Relaxed structures from a DFT study of these cases:
- an O vacancy with 2 N in place of 2 O beside it near the interface of amorphous SiO2 on amorphous InGaZnO4 (model 2)
- an O vacancy near the interface of amorphous SiO2 on amorphous InGaZnO4 (model 2)

They can include metastable forms and reference structures, such as a clean host or a free molecule. Learned potentials proposed many of the starting structures, and made any amorphous part.

A periodic cell (Ga20In20N2O147Si35Zn20, charge +4, net moment 2 μB), relaxed in r2SCAN:
244
Lattice="11 0 0 0 11 0 0 0 26.7144" pbc="T T T"
In 9.061 6.732 0.03
O 3.264 9.217 0.041
Si 6.34 8.234 0.055
In 10.923 9.341 0.19
Zn 8.909 1.562 0.29
N 7.114 2.522 0.421
Zn 10.772 3.81 0.648
O 7.051 6.867 0.653
O 9.485 10.819 0.948
Zn 2.524 7.643 1.139
Ga 2.53 10.669 1.062
Zn 5.702 1.489 1.298
O 6.064 9.051 1.447
O 9.661 8.129 1.522
O 4.266 0.337 1.647
O 3.959 6.467 1.633
Zn 2.43 2.643 1.66
N 9.242 5.201 1.809
O 1.434 9.322 1.856
O 1.158 4.174 1.981
O 1.611 0.98 2.144
O 9.619 2.757 2.144
In 7.619 3.55 2.33
In 8.117 9.62 2.27
Zn 10.52 0.845 2.512
In 5.68 7.063 2.579
O 3.747 3.484 2.716
Zn 10.674 7.374 2.945
O 9.73 5.392 2.954
O 1.525 6.998 3.003
In 2.888 5.349 3.077
O 6.426 2.106 3.245
Ga 4.712 10.409 3.224
O 7.422 7.963 3.509
O 8.977 0.026 3.581
O 7.018 5.186 3.58
O 3.808 8.851 3.622
In 0.136 3.583 3.694
Ga 1.931 8.717 3.688
O 6.476 10.47 3.729
Zn 4.643 2.475 4.061
Zn 1.979 0.834 4.259
O 0.268 1.696 4.329
O 4.543 6.323 4.344
O 3.932 0.646 4.428
Ga 8.219 6.545 4.41
Ga 7.37 1.003 4.486
O 1.083 10.062 4.623
O 9.931 7.185 4.718
O 1.517 4.695 5.024
O 8.745 2.004 5.248
Zn 6.941 9.1 5.171
Zn 9.977 0.346 5.27
Ga 5.78 5.147 5.262
O 4.512 3.757 5.53
Ga 3.929 7.743 5.519
O 2.021 7.835 5.58
O 6.926 6.687 5.76
O 5.179 9.095 6.053
O 6.315 1.052 6.207
Ga 2.743 3.721 6.16
In 0.335 6.441 6.167
O 8.395 9.939 6.179
O 2.48 1.877 6.295
O 7.029 4.254 6.421
In 4.35 0.168 6.493
Ga 1.138 9.571 6.458
O 9.508 5.357 6.705
In 9.146 3.29 6.766
O 0.02 0.083 6.889
O 4.36 6.675 7.027
Zn 6.228 2.737 7.322
Ga 7.779 5.857 7.28
O 2.726 10.018 7.268
Ga 1.013 1.505 7.436
O 10.891 8.395 7.381
Zn 7.736 0.349 7.544
O 0.077 3.109 7.522
Zn 5.856 7.926 7.603
Ga 9.064 8.91 7.597
O 2.847 4.222 7.944
O 7.84 7.598 7.997
O 1.215 6.166 8.086
O 8.101 2.191 8.231
Ga 3.173 6.185 8.352
O 4.585 0.647 8.562
Zn 0.899 4.346 8.781
Zn 3.494 2.537 8.868
O 8.374 10.068 8.912
O 5.473 3.113 9.012
O 7.358 5.246 9.014
O 1.805 1.464 9.089
Ga 0.683 7.81 9.2
O 5.39 8.761 9.209
In 3.566 9.781 9.193
O 2.617 7.776 9.449
O 4.336 5.854 9.793
Ga 5.775 4.682 9.917
O 10.169 7.062 9.87
Ga 8.641 2.541 9.997
Ga 8.783 5.901 10.042
O 10.068 1.404 10.116
O 0.493 9.497 10.101
Zn 9.808 10.485 10.196
In 5.29 1.294 10.535
Ga 0.773 1.925 10.533
O 9.348 4.191 10.533
In 7.002 8.86 10.484
O 1.107 3.801 10.727
O 3.756 2.662 10.843
O 3.502 10.654 11.071
O 7.337 1.98 11.178
O 7.949 7.028 11.247
Ga 3.871 7.064 11.191
O 6.057 10.561 11.428
Ga 2.784 3.904 11.675
O 6.051 4.714 11.719
O 8.694 9.678 11.658
In 1.605 10.087 11.772
O 5.435 7.849 11.973
O 0.956 1.09 12.131
Zn 10.572 4.519 12.063
O 3.111 5.653 12.234
O 2.809 8.259 12.213
In 9.673 7.929 12.346
O 10.917 6.31 12.55
In 7.521 0.268 12.687
Zn 6.987 3.326 12.689
In 4.428 9.651 12.817
In 6.771 6.329 12.889
Zn 1.567 7.007 13.116
O 0.365 9.007 13.303
O 2.543 3.403 13.417
O 6.166 1.877 13.594
O 8.122 4.655 13.584
O 10.388 3.419 13.718
O 2.474 10.437 13.819
O 9.006 0.721 13.926
O 8.268 7.478 13.925
In 0.987 2.03 13.975
O 5.728 10.491 14.209
In 3.491 4.99 14.32
O 5.3 6.137 14.444
Si 1.162 9.806 14.515
Si 9.189 4.042 14.669
Si 5.644 0.993 14.862
O 0.193 0.029 15.021
O 2.167 6.456 14.997
Si 9.545 10.966 15.222
O 4.154 1.429 15.311
Si 8.191 8.074 15.437
O 8.98 9.471 15.359
O 8.341 2.992 15.553
O 4.025 8.157 15.619
Si 5.313 7.175 15.735
O 1.695 2.451 15.796
O 9.836 5.046 15.772
O 6.601 8.113 15.774
O 1.443 8.854 15.771
Si 2.511 7.68 16.03
O 6.622 1.139 16.153
Si 3.209 2.351 16.231
O 3.958 3.907 16.187
O 9.216 0.749 16.59
Si 8.013 1.831 16.625
O 8.841 7.236 16.632
O 5.132 6.169 16.99
Si 9.388 5.809 17.135
Si 4.673 4.701 17.481
O 2.49 7.333 17.586
O 3.228 1.904 17.767
O 5.918 3.867 18.012
O 8.25 5.031 17.982
O 7.983 2.401 18.136
O 10.601 6.086 18.157
O 0.776 0.751 18.366
Si 7.413 3.823 18.64
O 3.568 4.799 18.628
Si 2.046 1.697 18.845
Si 2.523 7.832 19.124
O 9.855 9.719 19.08
O 1.408 3.111 19.299
O 2.879 9.396 19.265
Si 10.822 10.998 19.448
Si 10.835 6.475 19.712
O 1.11 7.45 19.791
O 3.626 7.029 19.973
O 2.85 0.947 20.053
Si 3.722 5.436 20.116
O 9.866 1.06 20.254
O 7.385 3.921 20.27
O 9.637 7.364 20.372
Si 9.25 8.934 20.399
O 0.056 5.081 20.534
Si 2.462 10.426 20.451
O 0.866 10.407 20.55
Si 1.224 3.957 20.657
O 5.183 5.192 20.68
O 7.633 9.02 20.653
O 2.594 4.743 21.034
Si 6.307 4.345 21.404
Si 9.344 0.484 21.681
O 9.74 9.874 21.685
O 0.946 2.852 21.809
O 7.728 0.419 21.876
O 3.041 9.989 21.884
Si 7.186 9.877 21.965
O 5.662 3.057 22.129
O 5.604 9.841 22.126
O 6.833 5.327 22.594
Si 4.271 10.407 22.814
O 9.973 1.389 22.867
O 4.306 1.003 22.967
Si 0.292 2.283 23.139
O 7.831 9.25 23.344
Si 4.923 2.4 23.384
O 9.189 5.214 23.522
Si 7.658 5.475 23.939
O 3.716 3.348 24.001
O 1.232 1.38 24.121
O 0.036 3.545 24.114
O 0.637 6.12 24.177
O 4.115 9.816 24.307
Si 10.499 5.004 24.408
O 5.999 2.209 24.613
O 7.72 6.956 24.642
O 2.828 7.543 24.677
Si 8.213 8.537 24.684
O 7.131 4.525 25.163
Si 1.752 6.512 25.286
Si 3.812 8.646 25.345
O 9.706 8.383 25.357
Si 3.352 3.728 25.526
Si 1.118 1.489 25.725
O 2.503 5.09 25.713
Si 6.291 3.279 25.797
O 5.152 7.836 25.776
O 7.379 9.174 25.942
O 10.058 5.062 26.007
O 2.404 2.5 26.242
O 4.781 3.732 26.343
O 1.315 10.979 26.313
O 10.759 2.115 26.37
O 1.052 7.241 26.578

A periodic cell (Ga20In20N2O147Si35Zn20, charge +3, net moment 1 μB), relaxed in r2SCAN:
244
Lattice="11 0 0 0 11 0 0 0 26.7144" pbc="T T T"
In 8.995 6.627 0.121
O 3.29 9.225 0.086
Zn 9.02 1.401 0.183
In 0.008 9.208 0.164
N 7.165 2.184 0.317
Zn 10.79 3.738 0.625
O 7.015 7.341 0.732
O 9.655 10.727 0.931
Zn 5.943 0.789 0.972
O 6.458 9.847 1.089
Ga 2.527 10.684 1.125
Zn 2.596 7.668 1.196
O 9.745 8.058 1.513
O 3.997 6.438 1.615
O 4.23 0.319 1.716
Zn 2.459 2.659 1.7
N 8.787 5.127 1.704
O 1.441 9.328 1.875
O 1.16 4.21 1.961
O 9.695 2.68 2.054
O 1.607 1.011 2.191
In 7.619 3.37 2.168
In 8.288 9.593 2.283
Zn 10.573 0.866 2.482
In 5.771 6.822 2.498
O 3.734 3.528 2.767
O 9.514 5.372 2.834
Zn 10.686 7.083 2.864
O 1.561 7.013 3.01
In 2.883 5.37 3.121
Ga 4.654 10.482 3.349
O 6.543 2.157 3.398
O 7.396 7.956 3.401
O 6.855 5.197 3.543
O 8.982 0.084 3.551
In 0.041 3.666 3.617
Ga 1.83 8.765 3.703
O 3.709 8.931 3.705
O 6.433 10.449 3.798
Zn 4.731 2.519 4.033
Zn 1.934 0.945 4.341
Ga 8.204 6.487 4.278
O 0.206 1.812 4.374
O 4.497 6.368 4.351
O 3.893 0.741 4.49
Ga 7.375 0.944 4.541
O 9.928 7.061 4.671
O 1.002 10.132 4.655
O 1.478 4.73 5.036
Zn 6.91 9.005 5.143
Zn 10.064 0.251 5.226
Ga 5.756 5.177 5.228
O 4.497 3.786 5.546
Ga 3.884 7.799 5.488
O 8.711 1.68 5.64
O 1.95 7.882 5.592
O 6.971 6.725 5.705
Ga 2.72 3.745 6.149
O 5.159 9.109 6.067
O 8.4 9.855 6.089
In 0.309 6.439 6.173
O 6.254 1.074 6.251
O 2.428 1.909 6.321
O 7.047 4.281 6.371
In 4.35 0.18 6.527
Ga 1.121 9.568 6.489
In 9.151 3.314 6.785
O 0.012 0.067 6.948
O 9.523 5.372 6.852
O 4.312 6.727 7.02
Ga 7.76 5.893 7.25
Zn 6.216 2.778 7.305
O 2.719 10.023 7.278
Zn 7.886 0.466 7.392
O 10.849 8.389 7.401
Ga 0.98 1.514 7.466
O 0.052 3.111 7.584
Zn 5.804 7.958 7.614
Ga 9.017 8.923 7.563
O 2.817 4.25 7.941
O 7.796 7.62 8.031
O 1.192 6.2 8.113
O 8.069 2.285 8.273
Ga 3.148 6.209 8.347
O 4.513 0.684 8.598
Zn 0.881 4.375 8.786
O 8.375 10.144 8.834
Zn 3.459 2.562 8.863
O 5.441 3.149 8.996
O 7.318 5.275 8.993
O 1.778 1.473 9.12
Ga 0.653 7.835 9.204
O 5.345 8.792 9.226
In 3.52 9.82 9.214
O 2.595 7.801 9.48
O 4.308 5.882 9.789
Ga 5.746 4.713 9.905
Ga 8.619 2.603 10.008
Ga 8.739 5.95 10.008
O 10.164 7.1 9.966
O 0.479 9.533 10.097
Zn 9.795 10.527 10.126
O 10.033 1.45 10.159
In 6.984 8.917 10.447
In 5.289 1.34 10.508
Ga 0.745 1.959 10.547
O 9.312 4.256 10.545
O 1.083 3.833 10.741
O 3.745 2.697 10.845
O 3.473 10.68 11.099
O 7.316 2.028 11.19
Ga 3.829 7.111 11.171
O 7.898 7.073 11.218
O 6.041 10.604 11.422
O 8.681 9.717 11.608
Ga 2.768 3.934 11.671
O 6.021 4.752 11.715
In 1.573 10.117 11.782
O 5.392 7.886 11.976
O 0.942 1.122 12.144
Zn 10.547 4.564 12.053
O 3.087 5.686 12.226
O 2.771 8.288 12.228
In 9.661 7.954 12.279
O 10.876 6.332 12.618
In 7.525 0.312 12.655
Zn 6.952 3.37 12.687
In 4.407 9.687 12.813
In 6.742 6.378 12.867
Zn 1.541 7.031 13.108
O 0.327 9.05 13.308
O 2.536 3.433 13.419
O 6.178 1.901 13.603
O 8.09 4.692 13.59
O 10.353 3.428 13.697
O 2.452 10.465 13.838
O 8.993 0.728 13.926
O 8.246 7.531 13.892
In 0.97 2.064 13.975
O 5.696 10.518 14.22
In 3.488 5.024 14.3
O 5.294 6.161 14.453
Si 1.139 9.829 14.521
Si 9.164 4.057 14.652
Si 5.633 1.022 14.859
O 0.178 0.052 15.046
O 2.156 6.474 14.982
Si 9.53 10.985 15.228
O 4.145 1.493 15.29
Si 8.187 8.092 15.415
O 8.968 9.492 15.381
O 8.317 3.014 15.548
O 4.013 8.175 15.637
Si 5.307 7.198 15.743
O 1.675 2.491 15.795
O 9.838 5.042 15.756
O 6.601 8.126 15.782
O 1.426 8.865 15.772
Si 2.494 7.689 16.019
O 6.597 1.165 16.166
Si 3.193 2.396 16.216
O 3.926 3.959 16.204
O 9.195 0.775 16.591
Si 7.994 1.855 16.624
O 8.856 7.242 16.596
O 5.129 6.201 17.006
Si 9.394 5.817 17.108
Si 4.672 4.732 17.49
O 2.461 7.294 17.566
O 3.224 1.924 17.744
O 5.924 3.886 17.983
O 8.248 5.062 17.967
O 7.984 2.431 18.137
O 10.615 6.065 18.129
O 0.756 0.81 18.405
Si 7.411 3.857 18.627
O 3.625 4.816 18.691
Si 2.063 1.725 18.843
Si 2.493 7.833 19.09
O 9.926 9.714 19.063
O 2.808 9.41 19.16
O 1.464 3.15 19.306
Si 10.831 0.021 19.486
Si 10.83 6.456 19.685
O 1.091 7.449 19.781
O 2.902 0.95 20.009
O 3.613 7.077 19.964
Si 3.748 5.49 20.165
O 9.806 1.005 20.314
O 7.369 3.985 20.252
O 9.606 7.337 20.306
Si 9.27 8.918 20.349
Si 2.498 10.431 20.389
O 0.067 5.077 20.527
O 7.648 9.074 20.562
O 0.909 10.479 20.587
Si 1.254 3.975 20.673
O 5.2 5.309 20.792
O 2.609 4.785 21.066
Si 6.324 4.381 21.428
O 9.81 9.789 21.66
O 3.179 9.902 21.738
Si 9.388 0.385 21.762
O 0.974 2.836 21.792
Si 7.252 9.694 22.02
O 7.801 0.241 22.12
O 5.657 3.064 22.07
O 5.691 9.674 22.356
O 6.92 5.244 22.675
O 4.372 0.958 22.781
Si 4.295 10.357 22.786
O 10.07 1.308 22.903
Si 0.366 2.253 23.145
O 8.004 8.735 23.124
Si 4.949 2.337 23.306
O 9.304 5.245 23.556
O 3.755 3.249 23.988
Si 7.764 5.343 24.018
O 1.343 1.365 24.102
O 0.091 3.52 24.096
O 0.811 6.058 24.194
O 3.877 9.931 24.286
Si 10.621 4.997 24.444
O 6.035 2.072 24.505
Si 8.393 8.321 24.592
O 3.018 7.479 24.742
O 7.753 6.785 24.829
O 7.291 4.297 25.188
Si 1.91 6.455 25.322
O 9.85 8.152 25.312
Si 3.826 8.744 25.36
Si 3.452 3.641 25.53
O 7.64 9.292 25.647
Si 1.205 1.438 25.712
O 2.657 5.03 25.733
O 5.32 8.245 25.701
Si 6.378 3.051 25.754
O 10.184 5.049 26.028
O 10.825 2.058 26.302
O 2.479 2.45 26.256
O 4.907 3.61 26.293
O 1.389 10.941 26.312
O 1.199 7.204 26.59
Si 6.521 8.689 26.651

A periodic cell (Ga20In20N2O147Si35Zn20, charge +3, net moment 1 μB), relaxed in r2SCAN:
244
Lattice="11 0 0 0 11 0 0 0 26.7144" pbc="T T T"
In 10.987 8.97 0.046
N 7.23 1.886 0.086
O 3.405 9.164 0.092
In 8.545 6.245 0.375
Zn 10.863 3.632 0.595
O 6.734 7.36 0.667
Zn 5.853 0.67 0.758
O 9.754 10.571 0.907
O 6.511 9.858 1.057
Ga 2.512 10.603 1.083
Zn 2.603 7.65 1.205
O 9.658 7.776 1.356
O 3.96 6.432 1.641
O 4.211 0.313 1.66
Zn 2.439 2.596 1.743
N 7.494 4.88 1.675
O 1.419 9.242 1.825
O 9.777 2.646 1.977
In 7.732 2.843 1.99
O 1.162 4.157 1.972
O 1.611 0.925 2.173
In 8.373 9.54 2.232
Zn 10.614 0.838 2.388
In 5.664 7.079 2.521
O 6.833 5.316 2.744
O 3.731 3.487 2.757
Zn 10.674 6.874 2.768
In 2.872 5.317 3.09
O 1.54 6.965 3.063
Ga 4.644 10.555 3.323
O 9.553 5.299 3.365
O 7.503 7.962 3.369
O 8.964 0.127 3.473
O 6.584 2.202 3.521
In 10.917 3.742 3.628
O 3.725 8.957 3.632
Ga 1.786 8.751 3.67
O 6.405 10.441 3.81
Zn 4.78 2.627 4.069
Zn 1.926 0.986 4.317
O 4.553 6.397 4.335
Ga 8.515 6.562 4.319
O 0.215 1.872 4.351
O 3.887 0.797 4.481
Ga 7.36 0.898 4.581
O 1.018 10.159 4.637
O 10.097 7.514 4.684
O 1.485 4.731 5.039
Zn 10.112 0.294 5.135
Zn 6.953 8.966 5.08
Ga 3.92 7.878 5.389
O 7.074 6.637 5.517
O 4.369 3.829 5.58
O 2.04 7.955 5.554
O 8.712 1.644 5.667
Ga 5.46 5.359 5.68
In 0.402 6.47 5.973
O 5.186 9.095 6.055
O 8.374 9.898 6.062
Ga 2.611 3.728 6.201
O 6.24 1.071 6.285
O 2.389 1.885 6.373
In 4.311 0.236 6.515
O 6.877 4.341 6.466
O 9.518 5.34 6.515
Ga 1.128 9.595 6.473
In 9.187 3.294 6.75
O 10.99 0.083 6.922
O 4.506 6.588 6.934
Ga 7.836 5.879 7.168
O 2.735 10.016 7.275
Zn 7.91 0.459 7.387
Zn 6.235 2.745 7.36
Ga 0.929 1.528 7.511
O 10.885 8.435 7.472
Ga 9.058 8.953 7.49
Zn 5.907 8.016 7.572
O 0.042 3.16 7.672
O 1.412 6.286 7.818
O 7.848 7.609 7.876
O 2.814 4.206 8.003
O 8.095 2.286 8.272
Ga 3.244 6.115 8.281
O 4.508 0.699 8.604
Zn 0.637 4.638 8.822
O 8.364 10.091 8.83
Zn 3.399 2.527 8.879
O 7.422 5.276 8.957
O 1.746 1.351 9.144
O 5.471 3.141 9.059
Ga 0.664 7.661 9.137
O 5.369 8.777 9.188
In 3.557 9.809 9.188
O 10.496 6.215 9.458
O 2.604 7.761 9.507
O 4.41 5.916 9.733
Ga 5.841 4.742 9.864
Ga 8.626 2.507 10.03
O 10.045 1.355 10.116
Ga 8.822 5.794 10.056
Zn 9.721 10.464 10.18
O 0.119 9.045 10.421
In 5.316 1.392 10.485
In 6.948 8.923 10.486
Ga 0.739 1.931 10.552
O 1.044 3.794 10.767
O 9.182 4.112 10.762
O 3.684 2.626 10.851
Ga 3.843 7.107 11.129
O 8.123 7.111 11.141
O 3.352 10.599 11.068
O 7.313 1.959 11.215
O 5.935 10.619 11.431
Ga 2.742 3.911 11.647
O 6.128 4.778 11.67
O 8.567 9.76 11.683
In 1.506 10.013 11.77
O 5.46 7.874 11.919
O 0.884 1.044 12.139
Zn 10.574 4.55 12.092
O 3.116 5.662 12.171
O 2.82 8.254 12.275
O 10.898 6.392 12.428
In 9.699 8.075 12.354
In 7.423 0.307 12.728
Zn 7.034 3.377 12.663
In 6.821 6.388 12.823
In 4.367 9.712 12.807
Zn 1.554 6.986 13.079
O 2.532 3.438 13.407
O 0.343 9.043 13.374
O 6.145 1.988 13.637
O 8.11 4.707 13.626
O 10.377 3.442 13.736
O 2.448 10.482 13.84
O 8.962 0.734 13.938
In 0.981 2.039 13.947
O 8.274 7.537 13.89
O 5.677 10.587 14.205
In 3.516 5.021 14.271
O 5.317 6.166 14.405
Si 1.156 9.855 14.562
Si 9.183 4.066 14.685
Si 5.605 1.088 14.88
O 2.158 6.47 14.952
O 0.168 0.064 15.064
Si 9.516 0.001 15.237
O 4.115 1.522 15.335
Si 8.187 8.102 15.417
O 8.973 9.496 15.37
O 8.34 3.022 15.58
O 4.016 8.163 15.604
Si 5.313 7.191 15.705
O 6.595 8.14 15.743
O 1.637 2.51 15.773
O 9.85 5.068 15.778
O 1.451 8.88 15.799
Si 2.502 7.679 16.001
O 6.58 1.202 16.18
Si 3.142 2.433 16.236
O 3.88 3.993 16.221
O 9.167 0.765 16.611
Si 7.987 1.867 16.649
O 8.839 7.256 16.605
O 5.14 6.202 16.974
Si 9.378 5.833 17.127
Si 4.661 4.752 17.498
O 2.47 7.271 17.546
O 3.134 1.984 17.767
O 5.91 3.882 17.962
O 8.217 5.074 17.956
O 7.975 2.444 18.163
O 10.579 6.083 18.165
O 0.654 0.897 18.463
Si 7.387 3.873 18.631
O 3.66 4.857 18.734
Si 1.986 1.786 18.881
Si 2.466 7.866 19.054
O 2.753 9.452 19.08
O 9.834 9.775 19.123
O 1.431 3.214 19.379
Si 10.759 0.068 19.545
Si 10.804 6.511 19.71
O 1.06 7.512 19.746
O 2.839 0.98 20.011
O 3.581 7.137 19.958
Si 3.755 5.56 20.199
O 7.333 4.043 20.251
O 9.578 7.382 20.335
Si 2.455 10.444 20.34
O 9.758 1.031 20.423
Si 9.221 8.957 20.417
O 0.066 5.16 20.58
O 0.871 10.476 20.581
Si 1.241 4.052 20.742
O 7.603 9.095 20.656
O 5.209 5.441 20.853
O 2.617 4.846 21.1
Si 6.301 4.436 21.441
O 3.185 9.883 21.643
O 9.786 9.797 21.737
Si 9.355 0.39 21.87
O 0.92 2.944 21.88
O 5.551 3.113 21.971
Si 7.206 9.676 22.134
O 7.777 0.219 22.259
O 5.64 9.678 22.447
O 4.322 0.959 22.741
O 6.95 5.2 22.734
Si 4.215 10.357 22.766
O 10.045 1.339 22.989
Si 0.353 2.281 23.217
Si 4.921 2.344 23.224
O 7.913 8.676 23.217
O 9.367 5.172 23.588
O 3.759 3.224 23.986
O 1.376 1.342 24.07
Si 7.834 5.309 24.056
O 3.64 9.927 24.215
O 6.098 2.094 24.332
O 0.101 3.479 24.267
O 0.867 5.961 24.293
Si 10.626 4.971 24.577
Si 8.59 8.294 24.603
O 3.162 7.381 24.799
O 7.939 6.737 24.923
O 10.143 8.356 24.935
O 7.338 4.261 25.229
Si 3.854 8.766 25.308
Si 2.018 6.376 25.361
O 5.461 8.598 25.428
Si 3.499 3.547 25.55
Si 1.26 1.336 25.684
Si 6.439 2.942 25.666
O 2.756 4.957 25.796
O 7.92 9.171 25.801
O 10.102 5.027 26.154
O 10.861 1.909 26.296
O 2.504 2.37 26.254
O 4.973 3.428 26.278
O 1.456 10.837 26.25
Zn 9.079 1.097 26.627
O 1.276 7.137 26.593
Si 6.562 8.749 26.572

A periodic cell (Ga20In20N2O147Si35Zn20, charge +2), relaxed in r2SCAN:
244
Lattice="11 0 0 0 11 0 0 0 26.7144" pbc="T T T"
O 3.22 9.24 0.065
In 10.991 9.16 0.15
Zn 9.032 1.438 0.215
In 8.903 6.565 0.217
N 7.196 2.226 0.314
Zn 10.58 3.926 0.746
O 6.961 7.399 0.747
O 9.631 10.694 0.884
Zn 5.971 0.898 1.128
O 6.468 9.917 1.111
Ga 2.506 10.704 1.126
Zn 2.575 7.659 1.194
O 9.743 8.027 1.531
N 9.007 4.968 1.64
O 3.949 6.417 1.639
O 4.202 0.316 1.738
Zn 2.352 2.719 1.702
O 1.416 9.349 1.871
O 1.087 4.224 2.038
O 1.548 1.025 2.23
O 9.663 2.481 2.244
In 7.66 3.42 2.184
In 8.292 9.547 2.285
Zn 10.56 0.717 2.39
In 5.739 6.801 2.493
O 3.667 3.516 2.79
Zn 10.668 7.017 2.893
O 9.504 5.325 3.015
O 1.546 7.033 3.008
O 6.496 2.042 3.222
In 2.825 5.361 3.176
O 7.391 7.92 3.388
Ga 4.663 10.474 3.357
O 6.797 5.153 3.492
In 10.934 3.573 3.649
O 9.057 10.974 3.589
Ga 1.818 8.772 3.697
O 3.705 8.934 3.707
O 6.447 10.426 3.811
Zn 4.747 2.527 3.987
Zn 1.962 0.928 4.235
Ga 8.254 6.432 4.197
O 4.497 6.376 4.365
O 3.893 0.752 4.49
Ga 7.4 0.947 4.483
O 1.023 10.158 4.64
O 0.443 1.964 4.749
O 9.929 7.144 4.721
O 1.571 4.783 5.092
Zn 6.933 8.97 5.138
Zn 10.123 0.428 5.21
Ga 5.791 5.185 5.192
O 8.76 1.924 5.309
O 4.569 3.772 5.545
Ga 3.89 7.818 5.487
O 1.953 7.911 5.596
O 7.023 6.708 5.652
In 0.337 6.44 6.146
O 5.17 9.123 6.073
O 6.297 1.098 6.209
Ga 2.79 3.782 6.167
O 8.328 9.928 6.157
O 7.096 4.289 6.339
In 4.347 0.224 6.519
Ga 1.119 9.592 6.473
O 2.664 1.954 6.577
In 9.192 3.288 6.756
O 0.02 0.1 6.935
O 9.576 5.35 6.878
O 4.315 6.755 7.026
Zn 6.218 2.816 7.236
Ga 7.806 5.887 7.203
O 2.717 10.044 7.279
Ga 1.041 1.52 7.445
O 10.85 8.424 7.417
Zn 7.732 0.388 7.474
O 0.06 3.079 7.649
Zn 5.824 7.957 7.607
Ga 9.021 8.937 7.553
O 2.839 4.306 7.967
O 7.818 7.607 7.996
O 1.192 6.235 8.113
O 8.092 2.221 8.214
Ga 3.157 6.23 8.35
O 4.61 0.62 8.599
Zn 3.462 2.53 8.787
Zn 0.895 4.402 8.762
O 5.453 3.139 8.945
O 8.341 10.095 8.89
O 7.323 5.267 8.956
O 1.792 1.414 9.138
Ga 0.647 7.835 9.192
O 5.349 8.737 9.247
In 3.548 9.807 9.195
O 2.601 7.809 9.501
O 4.328 5.893 9.787
Ga 5.747 4.702 9.866
Ga 8.619 2.587 9.959
Ga 8.735 5.939 9.974
O 10.179 7.072 9.986
O 0.453 9.507 10.125
Zn 9.788 10.518 10.143
O 10.018 1.435 10.184
In 6.994 8.911 10.45
In 5.289 1.334 10.494
Ga 0.741 1.949 10.52
O 9.295 4.239 10.525
O 1.081 3.824 10.73
O 3.761 2.709 10.791
O 3.487 10.666 11.09
O 7.317 2.017 11.155
Ga 3.841 7.118 11.158
O 7.902 7.059 11.198
O 6.046 10.599 11.428
Ga 2.775 3.925 11.635
O 8.684 9.704 11.635
O 6.03 4.739 11.684
In 1.588 10.112 11.767
Zn 10.55 4.552 12.017
O 5.401 7.878 11.992
O 0.945 1.113 12.125
O 3.086 5.679 12.205
In 9.678 7.93 12.248
O 2.785 8.284 12.239
In 7.54 0.312 12.64
Zn 6.961 3.359 12.649
O 10.879 6.306 12.633
In 6.749 6.362 12.844
In 4.42 9.684 12.807
Zn 1.547 7.019 13.086
O 0.334 9.039 13.296
O 2.563 3.411 13.387
O 6.188 1.899 13.593
O 8.089 4.675 13.576
O 10.362 3.424 13.681
O 2.45 10.472 13.832
O 8.993 0.737 13.927
In 0.98 2.057 13.943
O 8.259 7.507 13.878
O 5.695 10.516 14.226
In 3.494 5.012 14.267
O 5.304 6.135 14.442
Si 1.14 9.821 14.506
Si 9.171 4.048 14.633
Si 5.638 1.023 14.849
O 0.175 0.036 15.043
O 2.163 6.455 14.969
Si 9.529 10.979 15.22
O 4.149 1.494 15.283
Si 8.193 8.079 15.393
O 8.956 9.489 15.361
O 8.333 3.007 15.542
O 4.021 8.155 15.623
O 9.835 5.039 15.742
Si 5.313 7.176 15.726
O 1.671 2.491 15.767
O 6.607 8.104 15.765
O 1.437 8.854 15.754
Si 2.501 7.673 15.999
O 6.596 1.175 16.16
Si 3.186 2.395 16.199
O 3.921 3.954 16.191
O 9.189 0.761 16.589
Si 7.999 1.854 16.617
O 8.868 7.243 16.585
O 5.135 6.188 16.997
Si 9.387 5.809 17.093
Si 4.664 4.723 17.479
O 2.461 7.285 17.55
O 3.197 1.923 17.728
O 8.225 5.064 17.942
O 5.91 3.873 17.986
O 7.986 2.435 18.129
O 10.604 6.038 18.125
O 0.735 0.8 18.397
Si 7.402 3.857 18.622
O 3.609 4.812 18.673
Si 2.042 1.718 18.831
Si 2.483 7.824 19.073
O 2.806 9.4 19.145
O 9.905 9.7 19.062
O 1.445 3.137 19.312
Si 10.817 0.003 19.481
Si 10.821 6.443 19.677
O 1.077 7.445 19.756
O 2.89 0.941 19.988
O 3.595 7.066 19.954
Si 3.739 5.479 20.149
O 7.368 3.993 20.247
O 9.799 0.987 20.315
O 9.594 7.32 20.292
Si 9.255 8.901 20.352
Si 2.495 10.422 20.373
O 0.067 5.072 20.527
O 7.635 9.053 20.581
O 0.905 10.455 20.567
Si 1.248 3.963 20.682
O 5.197 5.303 20.758
O 2.609 4.77 21.056
Si 6.322 4.396 21.427
O 9.81 9.766 21.656
O 3.185 9.91 21.721
Si 9.388 0.362 21.765
O 0.97 2.835 21.808
Si 7.245 9.678 22.043
O 7.8 0.224 22.118
O 5.657 3.084 22.076
O 5.682 9.673 22.372
O 6.899 5.284 22.66
O 4.383 0.974 22.76
Si 4.288 10.374 22.783
O 10.082 1.27 22.901
O 7.996 8.732 23.147
Si 0.32 2.285 23.163
Si 4.957 2.347 23.315
O 9.288 5.411 23.482
O 3.758 3.243 24.004
O 10.913 3.562 24.032
Si 7.76 5.399 24
O 0.857 6.046 24.136
O 1.304 1.476 24.172
O 3.833 9.966 24.273
Si 10.583 5.08 24.387
O 6.047 2.077 24.503
Si 8.383 8.324 24.627
O 3.032 7.498 24.718
O 7.698 6.808 24.86
O 7.322 4.298 25.132
Si 1.924 6.463 25.29
O 9.845 8.156 25.307
Si 3.799 8.78 25.352
Si 3.478 3.664 25.546
Si 6.413 3.064 25.745
O 2.691 5.059 25.716
O 5.303 8.339 25.712
O 7.642 9.322 25.663
Si 1.169 1.54 25.785
O 10.152 5.156 25.945
O 2.49 2.504 26.302
O 4.943 3.641 26.281
O 1.351 0.03 26.355
O 10.817 2.196 26.398
O 1.209 7.21 26.555
Si 6.505 8.765 26.67
